Relaxed structures: Pnma LaYO3(110) on R-3m Ba3Nb2O8(0001)

1 cell of LaYO3(110) on 2 of Ba3Nb2O8(0001), with [001] along [1-210]; the film is strained by +2.4% and −0.3% in the plane and −0.7% along its normal. The learned potential PET-MAD placed the film on the substrate, for up to three pairs of terminations. DFT then relaxed up to 6 Å on each side of the interface, with the rest of the substrate held and the rest of the film rigid, and the same atoms of each slab alone.

The strained slab of Pnma LaYO3(110) alone (16 La, 48 O and 16 Y atoms), relaxed in r2SCAN+rVV10:
80
Lattice="6.0061 0 0 0 10.4028 0 0 0 33.6" pbc="T T F"
La 2.863 4.975 7.085
O 3.954 2.96 7.285
O 0.678 4.707 7.36
O 2.119 7.202 7.67
Y 0.111 6.655 8.332
Y 2.991 1.395 8.37
O 4.191 5.443 8.918
La 5.696 3.385 9.119
O 5.156 8.423 9.197
O 1.964 10.228 9.537
O 4.672 1.219 9.607
O 2.086 2.898 9.604
La 2.953 8.056 9.679
O 1.063 5.924 10.103
Y 5.978 10.006 10.557
Y 2.895 4.758 10.754
O 4.723 3.649 11.299
O 3.665 6.678 11.644
La 3.007 1.369 11.7
O 1.048 8.456 11.87
O 4.141 9.733 11.95
O 0.702 1.087 12.179
La 5.967 6.385 12.157
O 1.73 4.171 12.52
Y 5.912 3.015 13.117
Y 2.91 8.216 13.116
O 4.101 1.812 13.733
O 5.116 4.95 14.046
La 5.825 10.094 14.114
O 1.75 6.657 14.289
O 4.751 8.011 14.394
La 2.819 4.577 14.573
O 2.114 9.722 14.638
O 1.098 2.45 14.949
Y 2.908 1.252 15.569
Y 5.912 6.455 15.568
O 4.721 0.053 16.186
O 3.704 3.187 16.497
La 2.996 8.331 16.567
O 1.066 4.896 16.74
O 4.069 6.248 16.845
La 5.999 2.813 17.022
O 0.702 7.96 17.091
O 1.716 0.689 17.402
Y 2.91 4.692 18.02
Y 5.912 9.894 18.022
O 4.101 8.691 18.637
O 5.116 1.426 18.951
La 5.825 6.571 19.019
O 1.75 3.133 19.194
O 4.751 4.487 19.298
La 2.819 1.053 19.477
O 2.114 6.199 19.543
O 1.098 9.329 19.853
Y 5.912 2.932 20.472
Y 2.908 8.13 20.473
O 4.721 6.932 21.09
La 2.975 4.763 21.43
O 3.704 10.07 21.395
O 1.138 1.403 21.628
O 4.041 2.69 21.707
La 0.003 9.776 21.889
O 0.67 4.463 21.959
O 1.72 7.515 22.305
Y 5.903 6.389 22.853
Y 2.975 1.148 23.028
O 4.056 5.213 23.471
La 5.963 3.092 23.929
O 5.062 8.31 23.898
O 1.676 9.931 24.001
O 4.965 0.938 24.067
O 2.16 2.743 24.384
La 2.694 7.776 24.484
O 1.174 5.718 24.714
Y 5.973 9.738 25.211
Y 3.126 4.509 25.253
O 5.138 3.954 25.933
O 3.746 6.465 26.2
O 0.904 8.148 26.299
La 5.908 6.121 26.599
